Relaxed structures from a DFT study of the aqueous equilibrium [In(C3H4N2)(H2O)5]³⁺ + C3H4N2 ⇌ [In(C3H4N2)2(H2O)4]³⁺ + H2O; ligand, in any protonation state: pyrazole

They can include metastable forms and fragments. Learned potentials proposed many of the starting structures.

A dissolved species (6 C, 18 H, 1 In, 4 N and 5 O atoms, charge +3, singlet), relaxed in B3LYP-D4 in a continuum of water:
34
pbc="F F F"
In -0.026 0.062 0.054
C 1.69 -3.442 1.856
C 0.753 -3.205 2.859
C 0.068 -2.052 2.453
N 0.562 -1.624 1.281
N 1.542 -2.477 0.933
H 2.443 -4.218 1.736
H 0.591 -3.789 3.761
H -0.746 -1.512 2.934
C -1.242 2.612 -3.183
C -0.982 3.64 -2.28
C -0.567 2.998 -1.105
N -0.576 1.669 -1.291
N -0.986 1.452 -2.554
H -1.587 2.622 -4.215
H -1.082 4.709 -2.451
H -0.264 3.415 -0.147
O -2.296 -0.411 0.401
O 1.808 -0.602 -1.245
O 1.879 1.284 0.674
O -0.642 1.295 1.896
O -0.832 -1.296 -1.677
H 1.749 2.246 0.716
H 0.056 1.441 2.557
H 2.532 0.038 -1.137
H -0.294 -2.059 -1.948
H -2.49 -0.981 1.164
H 2.059 -2.323 0.065
H -1.073 0.494 -2.899
H 2.251 1.034 1.537
H 1.676 -0.701 -2.202
H -2.861 0.373 0.511
H -1.408 0.959 2.39
H -1.707 -1.65 -1.445

A dissolved species (6 C, 16 H, 1 In, 4 N and 4 O atoms, charge +3, singlet), relaxed in B3LYP-D4 in a continuum of water:
31
pbc="F F F"
In -0.706 -0.546 -0.335
C 3.37 -0.686 -1.777
C 3.537 0.428 -0.958
C 2.28 0.644 -0.376
N 1.412 -0.281 -0.817
N 2.089 -1.078 -1.664
H 4.063 -1.221 -2.424
H 4.445 1.004 -0.806
H 1.956 1.409 0.327
C -0.625 2.116 3.058
C -0.936 3.094 2.116
C -1.04 2.407 0.898
N -0.809 1.1 1.095
N -0.558 0.942 2.408
H -0.451 2.171 4.131
H -1.068 4.159 2.29
H -1.265 2.778 -0.099
O -0.622 -2.331 -1.68
O -0.29 -1.897 1.408
O -2.866 -1.001 -0.052
O -1.375 0.676 -2.058
H 1.615 -1.859 -2.118
H -0.353 0.015 2.783
H -1.23 -2.31 -2.439
H -0.759 -3.189 -1.242
H 0.571 -2.351 1.396
H -0.96 -2.583 1.574
H -3.209 -0.829 0.843
H -3.126 -1.913 -0.271
H -0.806 0.63 -2.847
H -2.282 0.502 -2.363

A dissolved species (6 C, 16 H, 1 In, 4 N and 4 O atoms, charge +3, singlet), relaxed in B3LYP-D4 in a continuum of water:
31
pbc="F F F"
In 0.09 -0.429 0.849
C 2.266 -1.072 -2.822
C 3.066 -0.028 -2.365
C 2.526 0.329 -1.122
N 1.47 -0.452 -0.847
N 1.325 -1.294 -1.888
H 2.298 -1.666 -3.734
H 3.923 0.414 -2.867
H 2.835 1.097 -0.417
C -3.091 2.328 -0.156
C -2.355 2.511 -1.324
C -1.238 1.676 -1.186
N -1.297 1.031 -0.01
N -2.425 1.438 0.6
H -4.028 2.762 0.187
H -2.597 3.162 -2.161
H -0.402 1.507 -1.863
O -0.955 -2.156 -0.125
O 1.329 -1.892 1.977
O -1.352 -0.54 2.557
O 1.229 1.122 1.95
H 0.571 -1.981 -1.89
H -2.672 1.065 1.518
H -1.886 -2.007 -0.365
H -0.928 -3 0.358
H 1.811 -2.538 1.43
H 0.85 -2.41 2.648
H -0.986 -0.301 3.427
H -1.798 -1.398 2.674
H 0.723 1.909 2.219
H 1.699 0.813 2.745

A dissolved species (6 C, 16 H, 1 In, 4 N and 4 O atoms, charge +3, singlet), relaxed in B3LYP-D4 in a continuum of water:
31
pbc="F F F"
In -0.003 -0.03 -0.013
C -1.475 -2.189 3.416
C -1.456 -0.938 4.029
C -0.988 -0.057 3.046
N -0.74 -0.734 1.913
N -1.041 -2.024 2.155
H -1.763 -3.172 3.782
H -1.743 -0.7 5.05
H -0.816 1.017 3.089
C 1.485 2.113 -3.444
C 1.454 0.863 -4.058
C 0.977 -0.015 -3.076
N 0.736 0.663 -1.943
N 1.049 1.95 -2.183
H 1.782 3.094 -3.808
H 1.738 0.624 -5.08
H 0.794 -1.087 -3.121
O 0.128 2.109 0.629
O -0.133 -2.166 -0.658
O 2.098 -0.436 0.654
O -2.108 0.247 -0.723
H 0.712 -2.583 -0.902
H 2.792 0.11 0.247
H -2.241 0.93 -1.405
H 0.734 2.291 1.369
H 0.937 2.648 -1.447
H -0.922 -2.722 1.42
H 2.253 -0.401 1.614
H -2.769 0.423 -0.03
H -0.752 -2.355 -1.385
H -0.718 2.529 0.861

A dissolved species with 12 outer waters (6 C, 40 H, 1 In, 4 N and 16 O atoms, charge +3, singlet), relaxed in B3LYP-D4 in a continuum of water:
67
pbc="F F F"
In 0.662 0.894 -0.237
C 4.801 0.914 -1.521
C 4.899 2.112 -0.816
C 3.614 2.334 -0.298
N 2.795 1.339 -0.667
N 3.53 0.49 -1.407
H 5.534 0.341 -2.085
H 5.781 2.736 -0.695
H 3.243 3.152 0.316
C -0.689 4.384 1.997
C -0.021 5.084 0.995
C 0.486 4.094 0.141
N 0.149 2.879 0.602
N -0.56 3.073 1.73
H -1.243 4.723 2.87
H 0.082 6.161 0.897
H 1.074 4.189 -0.769
O 1.128 -1.033 -1.237
O 1.234 0.039 1.717
O -1.413 0.251 0.181
O -0.004 1.592 -2.253
H 3.095 -0.366 -1.756
H -0.985 2.272 2.229
H 0.648 -1.141 -2.101
H 1.007 -1.845 -0.67
H 2.073 -0.497 1.637
H 0.562 -0.612 2.052
H -1.634 0.345 1.151
H -1.613 -0.688 -0.1
H 0.035 0.829 -2.892
H -0.969 1.809 -2.207
O -4.309 -0.321 2.917
H -3.977 -1.135 2.468
H -4.956 0.063 2.306
O -0.394 -1.945 2.578
H -1.342 -2.151 2.403
H -0.17 -2.336 3.457
O -2.054 -2.154 -0.729
H -1.249 -2.666 -0.905
H -2.393 -1.852 -1.608
O 0.805 -1.443 -6.055
H 1.372 -2.231 -6.058
H 1.346 -0.753 -6.471
O -2.807 -0.919 -3.036
H -3.555 -1.139 -3.612
H -2.952 0.006 -2.727
O -3.013 -2.488 1.822
H -3.349 -3.38 1.997
H -2.818 -2.458 0.856
O -1.82 0.743 2.771
H -1.302 0.024 3.172
H -2.769 0.482 2.901
O 1.009 -3.036 0.502
H 0.45 -2.757 1.271
H 0.782 -3.958 0.31
O -0.111 -0.754 -3.566
H -1.084 -0.906 -3.553
H 0.223 -1.007 -4.46
O -2.693 1.586 -1.862
H -3.355 2.283 -1.736
H -2.476 1.235 -0.971
O 0.26 -3.022 5.01
H 0.998 -3.65 4.951
H 0.56 -2.355 5.648
O 3.269 -1.677 1.437
H 2.66 -2.33 1.027
H 3.908 -1.452 0.743

A dissolved species with 12 outer waters (6 C, 42 H, 1 In, 4 N and 17 O atoms, charge +3, singlet), relaxed in B3LYP-D4 in a continuum of water:
70
pbc="F F F"
In -0.108 0.302 0.884
C 1.249 -3.682 1.942
C 0.039 -3.743 2.63
C -0.567 -2.498 2.402
N 0.229 -1.744 1.63
N 1.324 -2.474 1.356
H 2.054 -4.406 1.829
H -0.348 -4.572 3.216
H -1.521 -2.11 2.75
C -1.186 4.145 -0.876
C -1.945 4.272 0.285
C -1.679 3.108 1.019
N -0.813 2.332 0.347
N -0.525 2.978 -0.798
H -1.069 4.793 -1.741
H -2.598 5.096 0.562
H -2.062 2.793 1.985
O -2.39 -0.198 0.8
O 1.672 0.83 -0.387
O 1.85 0.62 2.229
O -0.831 0.865 2.993
O -0.487 -0.808 -1.149
H 2.146 1.542 2.272
H -0.304 0.423 3.697
H 2.339 0.087 -0.34
H 0.281 -1.093 -1.716
H -2.519 -1.123 0.473
H 2.098 -2.073 0.782
H 0.091 2.56 -1.511
H 1.724 0.327 3.159
H 1.495 1.006 -1.34
H -2.857 0.365 0.122
H -1.783 0.686 3.2
H -1.097 -1.576 -1.052
O -1.696 0.814 -3.013
H -2.026 0.276 -3.749
H -1.311 0.168 -2.37
O 2.12 3.438 -4.546
H 2.71 4.05 -4.076
H 2.676 3.049 -5.24
O 0.995 -0.372 4.638
H 0.942 -1.341 4.677
H 1.24 -0.084 5.532
O 3.967 -2.314 -2.524
H 4.063 -3.276 -2.599
H 4.695 -1.944 -3.049
O -2.552 -2.501 -0.616
H -2.656 -3.42 -0.33
H -3.367 -2.254 -1.124
O -3.674 1.122 -1.158
H -4.04 2.008 -1.02
H -3.015 1.197 -1.892
O -4.658 -1.387 -1.92
H -4.487 -0.46 -1.64
H -5.54 -1.598 -1.578
O 3.317 -1.223 -0.087
H 4.073 -0.992 0.504
H 3.676 -1.63 -0.907
O 1.386 -1.271 -2.998
H 1.489 -0.312 -3.156
H 2.292 -1.617 -2.848
O 5.154 -0.492 1.803
H 5.849 0.13 1.536
H 4.578 0.024 2.39
O 0.968 1.585 -2.899
H 1.387 2.245 -3.505
H 0.061 1.407 -3.23
O -3.488 0.353 3.246
H -3.704 -0.437 3.765
H -3.324 0.026 2.332
